Relaxed crystal structures

CsYbBr3 (Pm-3m), relaxed in r2SCAN:
{"group": "Pm-3m", "cell": {"a": 5.708}, "sites": [["Cs", "1a", 0, 0, 0], ["Yb", "1b", 0.5, 0.5, 0.5], ["Br", "3c", 0, 0.5, 0.5]]}

CsMgI3 (Pm-3m), relaxed in r2SCAN:
{"group": "Pm-3m", "cell": {"a": 5.871}, "sites": [["Cs", "1a", 0, 0, 0], ["Mg", "1b", 0.5, 0.5, 0.5], ["I", "3c", 0, 0.5, 0.5]]}

Cs3AuO (Pm-3m), relaxed in r2SCAN:
{"group": "Pm-3m", "cell": {"a": 5.79}, "sites": [["Au", "1a", 0, 0, 0], ["O", "1b", 0.5, 0.5, 0.5], ["Cs", "3c", 0, 0.5, 0.5]]}

CsRuF3 (Pm-3m), relaxed in r2SCAN:
{"group": "Pm-3m", "cell": {"a": 4.284}, "sites": [["Cs", "1a", 0, 0, 0], ["Ru", "1b", 0.5, 0.5, 0.5], ["F", "3c", 0, 0.5, 0.5]]}
